Relaxed crystal structures

SeF4 (P212121), relaxed in r2SCAN+D4:
{"group": "P2_12_12_1", "cell": {"a": 4.838, "b": 5.46, "c": 11.459}, "sites": [["Se", "4a", 0.1593, 0.092, 0.1243], ["F", "4a", 0.0276, 0.8081, 0.1905], ["F", "4a", 0.0706, 0.93, 0.7187], ["F", "4a", 0.1527, 0.6516, 0.5579], ["F", "4a", 0.1954, 0.0894, 0.5206]]}

NO3Br (P212121), relaxed in r2SCAN+D4:
{"group": "P2_12_12_1", "cell": {"a": 4.184, "b": 6.573, "c": 11.528}, "sites": [["N", "4a", 0.1756, 0.0133, 0.4745], ["Br", "4a", 0.2384, 0.0185, 0.2343], ["O", "4a", 0.0349, 0.0741, 0.5636], ["O", "4a", 0.0371, 0.0922, 0.379], ["O", "4a", 0.0994, 0.0979, 0.9696]]}

IOF3 (P212121), relaxed in r2SCAN+D4:
{"group": "P2_12_12_1", "cell": {"a": 5.054, "b": 5.424, "c": 11.175}, "sites": [["I", "4a", 0.1544, 0.0682, 0.0905], ["O", "4a", 0.1912, 0.6616, 0.5308], ["F", "4a", 0.0383, 0.2783, 0.2211], ["F", "4a", 0.0498, 0.0106, 0.6844], ["F", "4a", 0.1828, 0.1235, 0.4638]]}

TeF4 (P212121), relaxed in r2SCAN+D4:
{"group": "P2_12_12_1", "cell": {"a": 5.032, "b": 6.405, "c": 9.142}, "sites": [["Te", "4a", 0.1494, -0.003, 0.3725], ["F", "4a", 0.1059, 0.6871, 0.2514], ["F", "4a", 0.0281, 0.1227, 0.9447], ["F", "4a", 0.1573, 0.9702, 0.7004], ["F", "4a", 0.2092, 0.7434, 0.9316]]}

HIO3 (P212121), relaxed in r2SCAN+D4:
{"group": "P2_12_12_1", "cell": {"a": 5.506, "b": 5.798, "c": 7.646}, "sites": [["H", "4a", 0.2388, 0.1767, 0.3659], ["I", "4a", 0.2078, 0.5915, 0.339], ["O", "4a", 0.0703, 0.9757, 0.2569], ["O", "4a", 0.0986, 0.6651, 0.5528], ["O", "4a", 0.1635, 0.6966, 0.9186]]}

NbOF3 (P212121), relaxed in r2SCAN+D4:
{"group": "P2_12_12_1", "cell": {"a": 4.946, "b": 5.723, "c": 9.255}, "sites": [["Nb", "4a", 0.1511, 0.0869, 0.1432], ["O", "4a", 0.014, 0.3768, 0.243], ["F", "4a", 0.0228, 0.8761, 0.7398], ["F", "4a", 0.1459, 0.6572, 0.4967], ["F", "4a", 0.2053, 0.1164, 0.5059]]}

GeH4 (P212121), relaxed in r2SCAN+D4:
{"group": "P2_12_12_1", "cell": {"a": 4.563, "b": 7.256, "c": 8.071}, "sites": [["Ge", "4a", 0.152, 0.0097, 0.3523], ["H", "4a", 0.0322, 0.5489, 0.3009], ["H", "4a", 0.0424, 0.428, 0.0134], ["H", "4a", 0.1062, 0.1256, 0.8085], ["H", "4a", 0.2132, 0.8113, 0.9141]]}

Zn(OH)2 (P212121), relaxed in r2SCAN+D4:
{"group": "P2_12_12_1", "cell": {"a": 4.802, "b": 5.059, "c": 8.501}, "sites": [["Zn", "4a", 0.0719, 0.1468, 0.1238], ["O", "4a", 0.1148, 0.616, 0.5794], ["O", "4a", 0.1775, 0.8167, 0.2234], ["H", "4a", 0.0345, 0.1386, 0.8418], ["H", "4a", 0.2508, 0.6782, 0.1532]]}
